Relaxed structures from a DFT study of these cases:
- an O vacancy near the interface of amorphous HfO2 on amorphous InGaZn4O7
- an O vacancy with added H near the interface of amorphous HfO2 on amorphous InGaZn4O7

They can include metastable forms and reference structures, such as a clean host or a free molecule. Learned potentials proposed many of the starting structures, and made any amorphous part.

A periodic cell (Ga11HHf40In11O156Zn44, charge +2, net moment 1 μB), relaxed in r2SCAN:
263
Lattice="11 0 0 0 11 0 0 0 26.5684" pbc="T T T"
O 4.503 8.579 0.146
O 10.884 7.197 0.565
O 2.953 6.508 0.662
In 1.469 2.61 0.826
O 6.968 9.034 0.877
O 1.831 9.985 1.212
Zn 0.101 10.931 1.155
O 6.166 5.568 1.298
Zn 7.21 7.188 1.297
Zn 5.878 1.798 1.434
Zn 2.927 8.416 1.438
O 1.287 4.561 1.471
O 5.172 10.957 1.492
In 8.095 10.618 1.668
O 10.833 1.708 2.03
Zn 4.413 6.013 1.982
Zn 3.303 0.097 2.069
Zn 10.227 7.757 2.282
O 7.734 1.547 2.375
O 2.595 1.875 2.445
O 5.332 3.294 2.515
Zn 5.551 9.217 2.518
O 8.872 4.204 2.68
Zn 6.885 4.366 2.713
Ga 9.263 2.441 2.82
O 8.432 7.295 2.813
O 4.274 7.836 2.849
Zn 1.481 5.2 3.242
O 3.452 5.455 3.615
O 7.047 9.999 3.579
Zn 0.967 1.896 3.721
In 3.723 3.228 3.741
O 0.113 6.519 3.675
O 10.303 9.185 3.848
O 3.965 10.621 3.933
In 8.99 5.734 4.186
Zn 5.768 0.285 4.366
O 1.721 3.561 4.439
O 9.953 1.908 4.524
O 2.205 8.391 4.516
O 7.038 4.917 4.623
Ga 3.627 7.076 4.609
Zn 8.215 8.79 4.553
Zn 10.168 10.96 4.703
Ga 0.43 7.984 4.781
O 5.027 2.093 5.013
O 1.265 0.328 5.066
Ga 2.75 10.07 5.14
Zn 6.368 3.386 5.506
O 8.267 7.233 5.684
O 5.062 7.423 5.694
Zn 1.044 4.728 5.935
O 10.04 4.988 5.88
Zn 9.569 3.089 6.141
Zn 6.506 6.17 6.136
O 8.888 10.374 6.051
O 2.382 6.137 6.247
O 6.009 10.874 6.35
Ga 1.18 1.385 6.627
O 0.094 7.968 6.568
O 7.771 2.434 6.715
Zn 5.364 9.018 6.745
Zn 4.68 1.335 6.761
O 3.305 9.529 6.848
Ga 7.698 0.514 6.907
O 0.474 3.037 6.92
O 5.334 4.524 6.883
In 9.459 6.612 7.347
O 2.851 1.156 7.367
Zn 10.221 9.601 7.374
Zn 3.695 5.326 7.484
Zn 1.991 7.69 7.559
O 0.047 0.369 7.67
O 7.612 5.556 7.96
O 6.351 8.367 8.334
In 6.566 3.684 8.432
Ga 2.678 10.496 8.442
O 5.228 2.04 8.494
O 7.711 0.288 8.718
Zn 0.645 3.914 8.727
O 10.69 5.598 8.727
O 9.409 8.42 8.735
O 3.483 6.934 8.838
O 1.437 9.152 8.787
O 2.607 4.181 8.879
Zn 3.317 2.391 9.205
Ga 0.234 0.961 9.421
Zn 4.64 8.386 9.441
Zn 5.756 0.567 9.608
In 6.738 6.486 9.611
O 4.199 10.28 9.572
O 2.041 0.812 9.8
O 10.674 2.63 9.813
In 7.718 9.371 9.784
O 5.345 4.92 10.026
In 10.96 8.977 10.306
Zn 8.283 1.383 10.4
O 7.37 3.145 10.401
In 3.288 5.54 10.448
O 10.103 10.908 10.362
Ga 10.295 5.945 10.466
O 6.057 8.031 10.847
O 8.439 6.146 10.869
O 4.072 2.123 11.033
O 0.567 7.14 11.04
O 6.917 0.012 11.074
Zn 5.575 3.376 11.364
In 3.327 0.018 11.511
O 8.95 8.89 11.486
Zn 8.427 4.291 11.626
O 10.427 4.58 11.722
Zn 10.781 2.653 11.774
O 1.585 9.827 11.904
O 2.296 4.618 12.082
O 3.713 6.919 12.085
Zn 2.073 7.987 12.151
Zn 9.416 10.656 12.227
O 9.088 1.628 12.272
Zn 2.748 2.692 12.403
Zn 8.3 7.412 12.53
Ga 5.167 7.979 12.556
O 4.705 9.769 12.571
Zn 6.377 10.803 12.919
O 1.019 1.855 12.993
Zn 0.585 5.46 13.061
O 5.147 4.033 13.165
O 6.543 7.048 13.401
O 3.709 0.974 13.451
O 8.191 4.129 13.557
Zn 3.493 5.146 13.618
Zn 1.041 10.909 13.683
O 6.539 1.632 13.767
Ga 8.267 2.294 13.834
O 1.382 7.147 13.75
O 9.54 6.692 13.872
O 10.21 10.01 13.863
Zn 6.49 5.109 13.959
Zn 10.738 8.155 14.287
O 7.151 9.604 14.267
O 2.966 3.242 14.404
O 10.949 4.303 14.643
Zn 4.075 10.292 14.583
Hf 4.81 2.254 14.673
O 4.509 8.234 14.71
O 2.173 9.776 14.879
Hf 1.156 2.734 15.007
O 9.294 1.541 15.162
Hf 9.285 5.283 15.324
Hf 8.729 10.357 15.346
O 3.097 5.791 15.447
Hf 2.564 7.747 15.379
Hf 6.504 7.858 15.493
O 0.961 0.911 15.649
O 7.263 5.912 15.601
O 4.765 0.701 16.011
O 5.117 3.787 16.043
O 0.625 7.976 16.126
O 8.454 8.367 16.096
O 8.21 3.788 16.238
O 7.533 0.473 16.552
O 10.224 10.033 16.612
O 1.873 3.335 16.842
Hf 1.291 10.287 16.853
O 5.362 6.54 17.002
O 5.869 9.098 16.996
Hf 3.413 4.671 17.124
O 9.811 6.039 17.127
Hf 8.751 2.077 17.189
O 2.878 8.75 17.177
Hf 6.599 4.712 17.355
Hf 10.065 8.055 17.413
Hf 5.834 0.064 17.655
O 1.946 0.663 18.121
O 10.272 3.513 18.052
Hf 4.47 7.929 18.146
O 10.137 1.035 18.312
O 7.245 2.83 18.308
O 2.994 6.223 18.396
Hf 0.922 2.283 18.52
O 4.897 4.251 18.516
O 0.305 9.375 18.624
O 7.683 5.825 18.76
O 8.746 8.634 18.924
O 7.466 0.218 19.021
O 4.692 9.868 18.955
O 5.091 1.467 19.22
Hf 9.574 5.085 19.165
O 2.312 3.759 19.282
O 0.312 6.815 19.37
Hf 9.349 10.585 19.553
O 5.606 7.398 19.807
Hf 4.191 3.191 20.088
Hf 1.853 5.629 20.117
Hf 7.651 7.606 20.235
Hf 7.196 1.948 20.268
Hf 1.022 8.721 20.348
O 8.645 3.596 20.362
O 0.614 1.946 20.527
Hf 4.345 10.924 20.573
O 10.937 4.637 20.735
O 2.386 10.238 20.681
O 2.689 7.536 20.776
O 8.954 1.079 20.852
O 8.97 6.351 20.945
O 10.866 10.303 21.042
O 5.906 3.354 21.121
O 3.336 1.621 21.207
O 3.598 4.973 21.246
O 8.388 9.478 21.338
O 6.16 0.485 21.438
Hf 9.99 2.689 21.558
Hf 4.675 7.318 21.629
Hf 1.573 0.699 21.871
O 4.731 9.387 21.886
O 6.708 7.94 22.118
O 10.965 7.916 22.061
O 1.413 5.847 22.353
Hf 10.246 5.838 22.42
O 5.811 5.829 22.605
O 7.898 2.506 22.712
Hf 6.644 9.999 22.677
Hf 9.935 9.861 22.848
O 1.737 3.121 22.906
O 10.805 1.087 22.965
Hf 6.538 3.98 22.977
O 10.334 3.89 23.19
Hf 2.93 4.564 23.165
O 1.374 9.713 23.154
O 3.655 7.292 23.392
Hf 1.641 7.678 23.386
O 8.324 5.455 23.511
O 4.634 3.413 23.623
O 8.313 10.83 23.595
O 8.829 8.174 23.79
O 2.321 0.902 23.863
Hf 7.027 7.001 23.955
O 5.768 0.557 24.265
Hf 0.549 2.417 24.488
O 0.04 6.699 24.465
O 6.141 8.847 24.507
Hf 7.787 1.465 24.669
Hf 4.057 1.813 24.849
Zn 9.168 4.043 24.834
O 2.503 5.638 24.867
O 7.182 3.534 25.002
O 10.65 9.706 25.025
O 9.571 2.078 25.142
O 5.613 6.059 25.21
Hf 1.806 10.384 25.171
O 2.149 8.34 25.267
O 2.412 2.909 25.538
Hf 3.946 7.138 25.482
Hf 9.905 7.97 25.473
O 0.032 4.134 25.729
O 3.697 10.962 25.771
O 8.162 6.832 26.023
Hf 5.64 10.176 26.046
O 0.808 0.929 26.118
H 8.365 5.907 26.212
Zn 5.868 4.351 26.269
O 7.327 0.417 26.37
O 5.07 2.566 26.378
Hf 1.119 5.702 26.396

A periodic cell (Ga11HHf40In11O156Zn44, charge +2, net moment 1 μB), relaxed in r2SCAN:
263
Lattice="11 0 0 0 11 0 0 0 26.5684" pbc="T T T"
Zn 9.839 0.794 0.135
O 4.615 8.566 0.085
O 10.057 9.726 0.376
O 0.031 7.163 0.525
O 3.046 6.451 0.572
In 1.354 2.529 0.838
H 10.922 9.758 0.838
O 6.951 9.063 0.971
O 2.031 9.906 1.014
Zn 7.383 7.138 1.065
O 6.199 5.594 1.22
Zn 3.043 8.334 1.398
Zn 5.723 1.903 1.459
O 1.373 4.505 1.464
O 5.232 10.997 1.54
O 10.53 1.803 1.775
In 7.943 10.654 1.928
Zn 4.403 5.81 1.973
Zn 3.304 0.037 2.067
Zn 10.202 7.683 2.21
O 5.067 3.491 2.387
O 7.473 1.665 2.497
O 2.445 1.768 2.46
Zn 5.583 9.065 2.498
O 8.773 4.241 2.631
Zn 6.784 4.383 2.672
Ga 9.108 2.475 2.787
O 8.405 7.272 2.759
O 4.281 7.727 2.814
Zn 1.403 5.157 3.249
O 3.355 5.427 3.636
Zn 0.815 1.825 3.65
In 3.58 3.184 3.739
O 0.049 6.458 3.66
O 6.907 9.902 3.705
O 10.253 9.097 3.826
O 3.874 10.568 3.925
In 8.922 5.711 4.151
Zn 5.651 0.248 4.362
O 9.903 1.885 4.427
O 1.593 3.494 4.418
Ga 3.608 7.062 4.541
O 2.159 8.33 4.49
Zn 8.21 8.703 4.494
O 6.952 4.893 4.582
Zn 10.065 10.905 4.555
Ga 0.382 7.92 4.762
O 1.167 0.271 5.044
O 4.948 2.082 4.953
Ga 2.652 10.025 5.125
Zn 6.305 3.358 5.465
O 8.213 7.181 5.671
O 4.989 7.382 5.696
Zn 0.965 4.668 5.932
O 9.967 4.94 5.854
O 8.857 10.383 6.01
Zn 9.51 3.041 6.089
Zn 6.451 6.139 6.108
O 2.271 6.065 6.299
O 5.933 10.871 6.362
Ga 1.112 1.323 6.6
O 0.041 7.936 6.554
Zn 4.615 1.342 6.73
O 7.712 2.405 6.671
Zn 5.315 8.997 6.705
O 3.239 9.487 6.824
Ga 7.644 0.487 6.863
O 0.384 2.965 6.918
O 5.295 4.487 6.863
O 2.796 1.124 7.332
In 9.428 6.557 7.318
Zn 10.142 9.576 7.306
Zn 3.648 5.282 7.442
Zn 1.94 7.631 7.554
O 0.059 0.28 7.701
O 7.588 5.511 7.94
O 6.326 8.336 8.293
In 6.541 3.648 8.4
Ga 2.648 10.452 8.417
O 5.189 2.017 8.477
O 7.703 0.263 8.683
Zn 0.615 3.866 8.709
O 10.65 5.55 8.725
O 9.364 8.39 8.702
O 3.477 6.883 8.828
O 1.463 9.069 8.832
O 2.574 4.134 8.866
Zn 3.287 2.353 9.193
Ga 0.243 0.914 9.432
Zn 4.62 8.348 9.387
Zn 5.774 0.517 9.524
O 4.208 10.251 9.521
In 6.726 6.446 9.582
O 2.054 0.768 9.788
In 7.683 9.339 9.755
O 10.717 2.585 9.867
O 5.336 4.882 10.001
In 10.894 8.911 10.237
Zn 8.287 1.365 10.38
O 7.371 3.119 10.377
In 3.283 5.484 10.412
O 10.108 10.862 10.369
Ga 10.274 5.886 10.467
O 6.062 8.002 10.807
O 8.418 6.106 10.869
O 6.917 0.002 11.045
O 4.035 2.129 11.038
O 0.527 7.11 11.048
Zn 5.579 3.346 11.332
In 3.392 0.018 11.466
O 8.911 8.856 11.468
Zn 8.411 4.256 11.633
Zn 10.816 2.627 11.83
O 10.424 4.551 11.753
O 1.654 9.836 11.893
O 2.282 4.604 12.078
O 3.728 6.894 12.061
Zn 2.091 7.978 12.058
Zn 9.366 10.623 12.2
O 9.105 1.619 12.256
Zn 2.765 2.683 12.463
Zn 8.268 7.374 12.519
Ga 5.181 7.977 12.497
O 4.728 9.758 12.528
Zn 6.386 10.793 12.899
Zn 0.601 5.527 13.038
O 1.019 1.828 13.149
O 5.171 4.037 13.116
O 3.768 0.981 13.448
O 6.497 7.056 13.432
Zn 3.552 5.208 13.514
Zn 1.061 10.838 13.536
O 8.201 4.135 13.574
O 6.574 1.624 13.742
O 1.398 7.26 13.71
Ga 8.295 2.296 13.818
O 9.555 6.708 13.84
O 10.224 10.039 13.832
Zn 6.479 5.083 14.039
Zn 10.728 8.184 14.267
O 7.171 9.63 14.272
O 3.022 3.261 14.439
Zn 4.079 10.367 14.624
Hf 4.873 2.276 14.657
O 0.025 4.379 14.667
O 4.495 8.394 14.766
O 2.102 10.013 15.001
O 9.325 1.543 15.137
Hf 1.192 2.82 15.074
Hf 9.321 5.325 15.322
O 3.178 5.931 15.299
Hf 8.757 10.386 15.342
Hf 2.557 7.861 15.357
Hf 6.506 7.905 15.507
O 7.315 5.967 15.624
O 5.283 3.88 15.919
O 4.812 0.774 16.048
O 0.635 7.955 16.094
O 8.477 8.403 16.089
O 8.292 3.817 16.237
O 0.861 1.308 16.278
O 7.584 0.488 16.573
O 10.288 10.066 16.576
O 2.01 3.543 16.845
Hf 3.579 4.811 16.943
O 5.347 6.559 16.983
O 5.889 9.108 17.047
Hf 1.322 10.391 16.988
O 9.845 6.07 17.13
Hf 8.838 2.094 17.178
O 2.872 8.799 17.202
Hf 6.698 4.73 17.365
Hf 10.096 8.09 17.386
Hf 5.882 0.076 17.685
O 10.341 3.534 18.044
Hf 4.457 7.941 18.191
O 10.168 1.045 18.347
O 7.319 2.837 18.291
O 3.026 6.21 18.289
O 2.085 0.588 18.397
Hf 1.034 2.291 18.367
O 4.958 4.255 18.419
O 0.335 9.394 18.628
O 7.743 5.842 18.769
O 8.787 8.662 18.892
O 7.502 0.213 19.042
O 4.681 9.893 18.995
O 5.166 1.477 19.222
Hf 9.647 5.108 19.153
O 2.336 3.727 19.328
O 0.399 6.838 19.364
Hf 9.407 10.599 19.546
O 5.693 7.426 19.786
Hf 4.252 3.223 20.001
Hf 1.942 5.636 20.026
Hf 7.718 7.635 20.226
Hf 7.236 1.956 20.268
O 8.674 3.632 20.345
Hf 1.166 8.732 20.32
O 0.632 2.034 20.462
O 2.883 7.568 20.51
Hf 4.398 10.939 20.624
O 10.973 4.652 20.733
O 8.998 1.083 20.867
O 9.099 6.43 20.916
O 10.991 10.365 21.016
O 5.95 3.39 21.082
O 2.468 10.198 21.06
O 3.421 1.68 21.168
O 3.666 4.998 21.174
O 8.452 9.505 21.286
O 6.199 0.503 21.453
Hf 10.023 2.719 21.511
Hf 4.77 7.36 21.625
Hf 1.641 0.904 21.802
O 4.825 9.398 21.93
O 0.22 8.056 22.043
O 6.82 7.965 22.122
O 1.47 5.871 22.304
Hf 10.31 5.812 22.398
O 5.876 5.876 22.55
O 7.918 2.526 22.673
Hf 9.939 9.942 22.738
Hf 6.709 10.001 22.693
O 10.873 1.145 22.93
O 1.913 3.078 22.945
Hf 6.6 4.073 22.917
Hf 3.043 4.645 23.089
O 10.405 3.872 23.192
O 3.627 7.168 23.296
O 8.418 5.491 23.411
Hf 1.575 7.582 23.534
O 4.713 3.481 23.614
O 8.382 10.903 23.578
O 8.981 8.309 23.727
O 2.354 0.652 23.83
Hf 7.227 7.075 24.03
O 5.849 0.566 24.257
O 0.304 9.437 24.32
Hf 0.614 2.415 24.451
O 0.042 6.633 24.485
O 6.245 8.903 24.502
Hf 7.705 1.54 24.588
Hf 4.085 1.849 24.801
O 2.489 5.666 24.807
O 7.297 3.612 24.936
Zn 9.231 4.155 24.877
O 5.738 6.089 25.136
O 2.443 8.447 25.138
O 9.566 2.026 25.178
Hf 4.054 7.117 25.435
Hf 9.961 8.102 25.519
Hf 1.989 10.396 25.526
O 2.447 2.804 25.577
O 0.071 4.056 25.732
O 3.858 0.08 25.851
O 8.312 7.06 25.876
O 0.738 0.933 26.027
Hf 5.768 10.186 26.111
Zn 6.014 4.397 26.226
O 5.223 2.578 26.256
O 7.551 0.42 26.362
Hf 1.164 5.633 26.406

A periodic cell (Ga11HHf40In11O156Zn44, charge +2, net moment 1 μB), relaxed in r2SCAN:
263
Lattice="11 0 0 0 11 0 0 0 26.5684" pbc="T T T"
O 4.626 8.526 0.086
Zn 10.007 0.794 0.234
O 0.031 7.239 0.509
O 3.043 6.43 0.581
In 1.447 2.568 0.833
O 6.932 9.075 0.993
O 2.107 9.9 1.012
Zn 7.389 7.153 1.055
O 6.216 5.598 1.206
Zn 5.659 1.942 1.445
Zn 3.06 8.308 1.406
O 1.353 4.536 1.463
O 5.253 0.021 1.56
O 10.61 1.855 1.82
Zn 4.412 5.77 1.98
In 7.842 10.746 1.95
Zn 3.321 0.032 2.08
Zn 10.226 7.744 2.209
O 5.042 3.544 2.386
O 2.491 1.784 2.466
O 7.465 1.781 2.452
Zn 5.594 9.039 2.515
O 8.807 4.282 2.615
Zn 6.809 4.376 2.651
O 8.423 7.309 2.747
Ga 9.134 2.516 2.776
O 4.295 7.706 2.824
Zn 1.396 5.168 3.254
Zn 0.82 1.831 3.629
O 3.342 5.431 3.655
O 0.05 6.482 3.651
O 6.892 9.924 3.727
In 3.58 3.203 3.767
O 10.257 9.118 3.832
O 3.865 10.565 3.938
In 8.928 5.74 4.137
Zn 5.622 0.243 4.394
O 9.883 1.899 4.426
O 1.581 3.498 4.418
Ga 3.608 7.067 4.547
O 2.159 8.336 4.495
Zn 8.219 8.72 4.479
O 6.962 4.899 4.567
Zn 10.061 10.925 4.555
Ga 0.382 7.932 4.766
O 1.162 0.288 5.039
O 4.952 2.091 4.957
Ga 2.638 10.031 5.134
Zn 6.316 3.368 5.459
O 8.21 7.196 5.662
O 4.986 7.387 5.707
O 9.964 4.955 5.846
Zn 0.959 4.677 5.934
O 8.853 10.399 6.009
Zn 9.504 3.057 6.081
Zn 6.454 6.145 6.097
O 2.263 6.071 6.31
O 5.924 10.88 6.383
Ga 1.107 1.337 6.597
O 0.036 7.947 6.556
Zn 4.611 1.362 6.74
O 7.707 2.416 6.674
Zn 5.307 9.002 6.718
O 3.231 9.493 6.83
Ga 7.64 0.498 6.868
O 0.375 2.976 6.918
O 5.293 4.491 6.855
O 2.791 1.133 7.329
In 9.423 6.567 7.314
Zn 10.134 9.587 7.306
Zn 3.65 5.292 7.445
Zn 1.937 7.636 7.561
O 0.061 0.286 7.698
O 7.581 5.523 7.935
O 6.323 8.345 8.302
In 6.538 3.659 8.398
Ga 2.643 10.46 8.418
O 5.185 2.029 8.484
O 7.703 0.273 8.686
Zn 0.611 3.873 8.709
O 10.642 5.555 8.722
O 9.359 8.398 8.7
O 3.478 6.89 8.832
O 1.461 9.074 8.835
O 2.571 4.141 8.866
Zn 3.281 2.361 9.199
Ga 0.239 0.92 9.43
Zn 4.617 8.355 9.4
Zn 5.771 0.525 9.525
O 4.205 10.259 9.521
In 6.723 6.454 9.583
O 2.05 0.775 9.787
In 7.68 9.347 9.758
O 10.716 2.589 9.867
O 5.335 4.887 9.998
In 10.891 8.914 10.237
Zn 8.284 1.371 10.381
O 7.369 3.125 10.374
In 3.281 5.488 10.414
O 10.107 10.865 10.367
Ga 10.271 5.89 10.465
O 6.059 8.005 10.815
O 8.416 6.109 10.866
O 6.914 0.006 11.045
O 4.034 2.132 11.039
O 0.526 7.112 11.043
Zn 5.578 3.349 11.33
In 3.389 0.021 11.467
O 8.911 8.859 11.468
Zn 8.41 4.259 11.632
O 10.422 4.554 11.75
Zn 10.815 2.63 11.831
O 1.652 9.838 11.892
O 2.281 4.604 12.078
O 3.725 6.896 12.062
Zn 2.088 7.979 12.057
Zn 9.369 10.626 12.201
O 9.104 1.62 12.254
Zn 2.763 2.683 12.465
Zn 8.266 7.376 12.519
Ga 5.176 7.978 12.509
O 4.726 9.762 12.528
Zn 6.386 10.792 12.899
Zn 0.599 5.524 13.038
O 1.018 1.828 13.149
O 5.168 4.036 13.114
O 3.763 0.981 13.447
O 6.498 7.05 13.432
Zn 3.549 5.205 13.517
Zn 1.061 10.839 13.537
O 8.2 4.132 13.572
O 6.573 1.623 13.739
O 1.397 7.256 13.707
Ga 8.294 2.293 13.819
O 9.555 6.703 13.836
O 10.225 10.036 13.831
Zn 6.478 5.077 14.039
Zn 10.726 8.181 14.265
O 7.171 9.623 14.266
O 3.022 3.26 14.441
Zn 4.079 10.363 14.621
Hf 4.872 2.272 14.656
O 0.026 4.374 14.665
O 4.494 8.385 14.752
O 2.103 10.009 14.998
O 9.327 1.536 15.133
Hf 1.193 2.817 15.077
Hf 9.321 5.32 15.319
O 3.175 5.926 15.302
Hf 8.755 10.379 15.339
Hf 2.556 7.856 15.353
Hf 6.508 7.897 15.505
O 7.316 5.959 15.623
O 5.285 3.874 15.918
O 4.811 0.767 16.042
O 0.634 7.954 16.09
O 8.477 8.395 16.084
O 8.296 3.808 16.233
O 0.86 1.301 16.276
O 7.581 0.486 16.564
O 10.283 10.06 16.578
O 2.013 3.534 16.849
Hf 3.581 4.805 16.946
O 5.348 6.553 16.978
O 5.887 9.102 17.039
Hf 1.319 10.383 16.985
O 9.846 6.062 17.125
Hf 8.842 2.085 17.174
O 2.872 8.789 17.197
Hf 6.702 4.721 17.364
Hf 10.096 8.079 17.384
Hf 5.881 0.07 17.68
O 10.344 3.526 18.045
Hf 4.457 7.932 18.187
O 10.172 1.037 18.346
O 7.323 2.83 18.286
O 3.031 6.202 18.293
O 2.084 0.577 18.394
Hf 1.034 2.281 18.373
O 4.962 4.247 18.419
O 0.334 9.382 18.626
O 7.748 5.832 18.767
O 8.786 8.651 18.888
O 7.508 0.205 19.029
O 4.681 9.884 18.988
O 5.165 1.469 19.212
Hf 9.652 5.101 19.157
O 2.338 3.716 19.333
O 0.396 6.817 19.354
Hf 9.409 10.588 19.544
O 5.694 7.417 19.779
Hf 4.257 3.215 20.003
Hf 1.94 5.623 20.032
Hf 7.72 7.624 20.223
Hf 7.241 1.946 20.256
O 8.675 3.622 20.349
Hf 1.171 8.727 20.317
O 0.632 2.021 20.466
O 2.883 7.558 20.512
Hf 4.395 10.929 20.617
O 10.972 4.639 20.742
O 8.999 1.072 20.863
O 9.099 6.421 20.92
O 10.992 10.354 21.017
O 5.958 3.372 21.081
O 2.466 10.192 21.057
O 3.426 1.671 21.171
O 3.673 4.986 21.177
O 8.455 9.498 21.279
O 6.202 0.491 21.433
Hf 10.023 2.706 21.517
Hf 4.77 7.346 21.618
Hf 1.645 0.898 21.814
O 4.818 9.389 21.928
O 0.23 8.037 22.027
O 6.812 7.968 22.112
O 1.477 5.855 22.296
Hf 10.31 5.803 22.406
O 5.906 5.863 22.521
O 7.932 2.505 22.682
Hf 9.948 9.916 22.733
Hf 6.704 10.003 22.685
O 10.874 1.132 22.943
O 1.908 3.056 22.936
Hf 6.612 4.053 22.914
Hf 3.036 4.628 23.091
O 10.407 3.853 23.205
O 3.64 7.137 23.295
O 8.416 5.458 23.41
Hf 1.586 7.575 23.525
O 4.717 3.476 23.597
O 8.388 10.866 23.593
O 9.002 8.239 23.668
O 2.364 0.639 23.838
Hf 7.218 7.052 23.996
O 5.84 0.57 24.215
O 0.344 9.397 24.293
Hf 0.617 2.408 24.46
O 0.066 6.594 24.461
O 6.267 8.897 24.5
Hf 7.726 1.518 24.595
Hf 4.09 1.833 24.764
O 2.491 5.646 24.816
O 7.308 3.583 24.944
Zn 9.235 4.135 24.892
O 5.738 6.059 25.104
O 2.464 8.418 25.14
O 9.576 1.98 25.241
Hf 4.055 7.079 25.439
O 2.459 2.825 25.542
Hf 9.937 8.064 25.475
Hf 2.002 10.362 25.55
O 0.076 4.058 25.738
O 3.865 0.077 25.847
O 8.295 7.028 25.851
O 0.812 0.943 26.059
Hf 5.73 10.165 26.097
O 5.192 2.592 26.241
Zn 6.023 4.392 26.216
H 8.641 10.104 26.233
O 7.444 0.39 26.338
Hf 1.151 5.66 26.398
O 9.564 9.849 26.48
